Relaxed structures: InP/Al0.5625Ga0.4375As0.625Sb0.375 on InP(001)

Each layer is strained to the substrate's lattice, and an alloy is one quasirandom cell.

A superlattice of the two layers (Al15As15Ga9In24P24Sb9), relaxed in r2SCAN:
96
Lattice="8.3226 0 0 0 8.3226 0 0 0 35.0435" pbc="T T T"
In 4.135 4.17 0.71
In 4.135 8.311 0.704
In 0.033 4.226 0.776
In 0.033 8.256 0.774
P 2.102 4.176 2.244
P 6.229 4.175 2.185
P 2.103 8.307 2.242
P 6.228 8.309 2.183
In 2.085 2.08 3.694
In 6.244 2.08 3.656
In 2.104 6.242 3.727
In 6.225 6.242 3.686
P 8.317 2.08 5.148
P 4.173 2.081 5.154
P 4.174 6.243 5.193
P 8.316 6.243 5.154
In 0 0.001 6.629
In 4.166 0.01 6.644
In 0 4.16 6.629
In 4.166 4.152 6.643
P 2.079 0.003 8.111
P 6.247 0.003 8.107
P 2.079 4.16 8.11
P 6.247 4.159 8.107
In 2.081 2.082 9.592
In 6.244 2.082 9.577
In 2.081 6.243 9.588
In 6.244 6.243 9.574
P 4.172 2.082 11.057
P 8.314 2.082 11.052
P 4.172 6.243 11.056
P 8.315 6.243 11.056
In 4.18 0.001 12.533
In 8.305 0.005 12.525
In 4.181 4.163 12.531
In 8.304 4.159 12.526
P 2.077 0.007 13.965
P 6.247 0.005 14.039
P 2.078 4.158 13.963
P 6.246 4.159 14.038
In 2.08 2.085 15.433
In 2.061 6.242 15.413
In 6.245 2.083 15.532
In 6.257 6.243 15.517
P 4.109 6.246 16.931
P 0.051 2.084 16.979
P 4.114 2.081 16.975
P 0.05 6.242 16.98
Al 0.115 0.005 18.222
Ga 0.102 4.158 18.248
Al 4.052 4.185 18.177
Al 4.053 8.303 18.189
As 2.108 4.181 19.689
Sb 6.221 4.186 19.669
As 2.099 8.307 19.688
Sb 6.231 8.304 19.665
Ga 2.148 2.085 21.049
Al 2.088 6.243 21.112
Al 6.123 2.083 21.201
Al 6.244 6.246 21.28
Sb 0.021 2.082 22.602
As 4.106 2.078 22.577
As 0.038 6.247 22.566
As 4.128 6.243 22.559
Ga 4.138 4.169 23.94
Al 4.139 8.311 23.942
Ga 0.014 4.271 24.038
Al 0.012 8.203 24.055
As 2.109 4.198 25.357
As 6.206 4.193 25.358
As 2.111 8.282 25.351
As 6.204 8.288 25.354
Ga 2.087 2.081 26.648
Ga 6.236 2.083 26.702
Ga 2.172 6.239 26.762
Al 6.125 6.241 26.785
As 4.127 6.241 28.24
Sb 0.037 2.078 28.25
Sb 4.129 2.081 28.252
Sb 0.023 6.24 28.259
Al 4.061 4.283 29.72
Al 4.061 8.2 29.721
Ga 0.109 4.16 29.833
Al 0.125 8.318 29.856
Sb 6.216 4.203 31.248
As 2.128 4.2 31.256
As 2.138 8.281 31.268
Sb 6.211 8.278 31.253
Ga 2.192 2.085 32.599
Al 2.094 6.237 32.718
Al 6.097 2.081 32.764
Al 6.259 6.239 32.898
Sb 0.035 2.081 34.097
As 4.13 6.237 34.144
As 4.104 2.082 34.156
As 0.058 6.241 34.151
